Relaxed surfaces of Te3BiIn (R-3m)

Miller indices refer to the conventional cell with roughly a = 4.3 Å, c = 59.7 Å. A slab's termination, or an adsorbate's site, needn't be the most stable one. Unless it was free, the lattice is the bulk crystal's, which may come from another functional.

A (0001) slab (4 Bi, 4 In and 12 Te atoms), relaxed in r2SCAN+rVV10 with the first 10 atoms held:
20
Lattice="4.3145 0 0 0 7.473 0 0 0 34.8464" pbc="T T F"
Te 0 0 13.589
Te 2.157 3.737 13.589
Bi 0 2.491 15.339
Bi 2.157 6.228 15.339
Te 2.157 1.246 17.423
Te 0 4.982 17.423
Bi 0 0 19.508
Bi 2.157 3.737 19.508
Te 0 2.491 21.258
Te 2.157 6.228 21.258
Te 0 0.688 6.911
In 2.157 6.817 8.484
In 0 2.363 9.185
Te 0 5.109 9.578
Te 2.157 1.26 10.657
Te 2.157 1.231 24.19
Te 0 4.855 25.268
In 0 0.128 25.661
In 2.157 3.147 26.363
Te 0 1.804 27.935

A (0001) slab (2 Bi, 2 In and 6 Te atoms), relaxed in r2SCAN+rVV10 with the first 4 atoms held:
10
Lattice="4.3145 0 0 -2.1573 3.7365 0 0 0 31.9057" pbc="T T F"
Bi 0 0 13.149
Te 0 2.491 14.899
Te 2.157 1.246 17.84
In 0 0 19.311
Te 0 0 7.238
Bi 0 2.491 8.982
Te 2.157 1.246 11.061
Te 0 2.491 21.244
In 2.157 1.246 23.234
Te 0 0 24.679
